Relaxed crystal structures

NdNiSi (I41md), relaxed in r2SCAN:
{"group": "I4_1md", "cell": {"a": 4.121, "c": 13.741}, "sites": [["Nd", "4a", 0, 0, 0], ["Ni", "4a", 0, 0, 0.5905], ["Si", "4a", 0, 0, 0.4202]]}
